Relaxed structures: P42/mnm TaO2(100) on Pnma InSbS3(001)

5 cells of TaO2(100) on 2 of InSbS3(001), with [01-2] along [010]; the film is strained by +3.6% and −2.5% in the plane and −1.0% along its normal. The learned potential PET-MAD placed the film on the substrate, for up to three pairs of terminations. DFT then relaxed up to 6 Å on each side of the interface, with the rest of the substrate held and the rest of the film rigid, and the same atoms of each slab alone.

The interface (12 In, 50 O, 36 S, 12 Sb and 25 Ta atoms), relaxed in r2SCAN+rVV10:
135
Lattice="-7.6539 0 0 -3.827 -9.3148 0 0 0 46.08" pbc="T T F"
S -4.783 -1.668 7.016
S -0.956 -1.668 7.016
Sb -6.692 -0.201 7.947
Sb -2.865 -0.201 7.947
S -6.695 -4.791 8.141
S -2.868 -4.791 8.141
In -8.607 -3.354 9.029
In -4.78 -3.354 9.029
S -8.612 -7.864 9.583
S -4.785 -7.864 9.583
S -6.693 -1.542 10.005
S -2.866 -1.542 10.005
In -6.692 -6.021 10.363
In -2.865 -6.021 10.363
S -8.605 -4.603 11.302
S -4.778 -4.603 11.302
Sb -8.61 -9.091 11.769
Sb -4.783 -9.091 11.769
S -10.524 -7.544 12.507
S -6.697 -7.544 12.507
S -6.697 -2.887 13.665
S -2.87 -2.887 13.665
Sb -8.611 -4.416 14.447
Sb -4.784 -4.416 14.447
S -8.611 -9.284 14.862
S -4.784 -9.284 14.862
In -6.697 -1.4 15.818
In -2.87 -1.4 15.818
S -6.697 -6.138 16.196
S -2.87 -6.138 16.196
S -8.611 -3.176 16.643
S -4.784 -3.176 16.643
In -8.611 -7.915 17.021
In -4.784 -7.915 17.021
S -6.697 -0.031 17.977
S -2.87 -0.031 17.977
Sb -6.697 -4.899 18.392
Sb -2.87 -4.899 18.392
S -8.611 -6.428 19.174
S -4.784 -6.428 19.174
S -4.784 -1.771 20.332
S -0.957 -1.771 20.332
Sb -6.705 -0.245 20.998
Sb -2.868 -0.306 21.236
S -6.772 -4.819 21.636
S -2.906 -4.765 21.585
In -8.659 -3.367 22.527
In -4.842 -3.351 22.452
S -8.65 -7.747 23.074
S -4.66 -7.682 23.233
S -6.681 -1.515 23.192
S -2.803 -1.588 23.321
In -6.712 -6.068 24.004
In -2.964 -5.831 23.959
S -4.928 -4.373 24.744
S -8.635 -4.56 24.859
Sb -5.125 -0.08 24.852
Sb -4.205 -8.986 25.299
S -6.831 -8.001 26.081
S -3.536 -6.854 26.508
O -6.774 -0.519 27.528
O -3.828 -4.009 27.677
O -1.559 -1.91 27.7
O -6.106 -5.637 27.819
O -8.86 -7.384 28.062
Ta -6.944 -7.197 28.327
Ta -4.224 -5.85 28.555
Ta -2.443 -3.313 28.65
Ta -9.46 -8.96 28.864
Ta -7.726 -1.494 28.884
O -5.202 -7.49 29.259
O -2.494 -5.133 29.44
O -8.098 -3.42 29.404
O -7.441 -9.049 29.507
O -5.788 -1.649 29.503
O -7.703 -6.282 30.024
O -5.223 -4.687 29.986
O -3.232 -2.378 30.055
O -1.119 -0.649 30.213
O -9.558 -8.335 30.724
Ta -3.992 -8.197 30.739
Ta -9.511 -6.34 30.928
Ta -7.117 -4.503 30.86
Ta -5.106 -2.881 30.894
Ta -2.972 -0.472 31.22
O -5.826 -8.174 31.802
O -3.684 -6.501 31.897
O -9.043 -4.56 31.852
O -6.837 -2.789 31.943
O -4.627 -1.182 31.985
O -11.027 -9.279 32.403
O -4.017 -3.712 32.365
O -1.884 -1.732 32.44
O -6.451 -5.52 32.458
O -8.774 -7.122 32.635
Ta -9.165 -9.147 33.335
Ta -6.869 -7.284 33.335
Ta -4.573 -5.421 33.335
Ta -2.277 -3.558 33.335
Ta -7.634 -1.695 33.335
O -7.358 -9.031 34.335
O -5.062 -7.168 34.335
O -2.765 -5.305 34.335
O -8.123 -3.442 34.335
O -5.827 -1.579 34.335
O -10.011 -8.125 34.831
O -7.715 -6.262 34.831
O -5.418 -4.399 34.831
O -3.122 -2.536 34.831
O -0.826 -0.673 34.831
Ta -4.204 -8.19 35.789
Ta -9.561 -6.327 35.789
Ta -7.265 -4.464 35.789
Ta -4.969 -2.601 35.789
Ta -2.673 -0.738 35.789
O -6.091 -8.22 36.757
O -3.795 -6.357 36.757
O -9.153 -4.494 36.757
O -6.856 -2.631 36.757
O -4.56 -0.768 36.757
O -11.156 -9.041 37.496
O -8.86 -7.178 37.496
O -6.563 -5.316 37.496
O -4.267 -3.453 37.496
O -1.971 -1.59 37.496
Ta -9.209 -9.086 38.149
Ta -6.913 -7.223 38.149
Ta -4.617 -5.36 38.149
Ta -2.321 -3.497 38.149
Ta -7.678 -1.634 38.149
O -7.764 -8.523 39.318
O -5.468 -6.66 39.318
O -3.172 -4.797 39.318
O -8.53 -2.934 39.318
O -6.234 -1.071 39.318

The strained slab of P42/mnm TaO2(100) alone (50 O and 25 Ta atoms), relaxed in r2SCAN+rVV10:
75
Lattice="-7.6539 0 0 -3.827 -9.3148 0 0 0 25.6" pbc="T T F"
O -8.091 -7.767 6.94
O -5.337 -6.268 6.904
O -6.419 -0.438 6.867
O -3.129 -4.445 6.988
O -1.308 -1.919 7.106
Ta -6.538 -7.308 7.902
Ta -2.045 -3.372 8.084
Ta -9.102 -8.914 8.187
Ta -3.789 -5.945 8.212
Ta -7.398 -1.408 8.194
O -7.794 -3.427 8.766
O -7.078 -9.052 8.93
O -5.585 -1.672 8.913
O -4.862 -7.487 8.963
O -7.409 -6.253 9.191
O -2.255 -5.047 9.182
O -4.931 -4.772 9.26
O -3.007 -2.413 9.381
O -0.799 -0.735 9.643
O -9.248 -8.501 10.122
Ta -3.633 -8.337 10.261
Ta -9.219 -6.481 10.333
Ta -6.82 -4.57 10.275
Ta -4.824 -2.948 10.285
Ta -2.64 -0.612 10.674
O -5.479 -8.357 11.32
O -3.311 -6.654 11.433
O -8.632 -4.655 11.359
O -6.53 -2.881 11.371
O -4.333 -1.295 11.404
O -6.054 -5.688 11.807
O -3.724 -3.875 11.752
O -1.586 -1.849 11.872
O -6.884 -0.08 11.902
O -8.42 -7.273 12.031
Ta -8.845 -9.277 12.779
Ta -6.549 -7.414 12.779
Ta -4.253 -5.551 12.779
Ta -1.957 -3.688 12.779
Ta -7.314 -1.825 12.779
O -7.038 -9.161 13.779
O -4.741 -7.298 13.779
O -2.445 -5.435 13.779
O -7.803 -3.572 13.779
O -5.507 -1.709 13.779
O -9.691 -8.255 14.275
O -7.394 -6.392 14.275
O -5.098 -4.529 14.275
O -2.802 -2.666 14.275
O -0.506 -0.803 14.275
Ta -3.883 -8.32 15.233
Ta -9.241 -6.457 15.233
Ta -6.945 -4.594 15.233
Ta -4.649 -2.731 15.233
Ta -2.353 -0.868 15.233
O -5.771 -8.35 16.201
O -3.475 -6.487 16.201
O -8.832 -4.624 16.201
O -6.536 -2.761 16.201
O -4.24 -0.898 16.201
O -10.836 -9.171 16.94
O -8.539 -7.308 16.94
O -6.243 -5.446 16.94
O -3.947 -3.583 16.94
O -1.651 -1.72 16.94
Ta -8.889 -9.216 17.593
Ta -6.593 -7.353 17.593
Ta -4.296 -5.49 17.593
Ta -2 -3.627 17.593
Ta -7.358 -1.764 17.593
O -7.444 -8.653 18.762
O -5.148 -6.79 18.762
O -2.852 -4.927 18.762
O -8.21 -3.064 18.762
O -5.913 -1.201 18.762
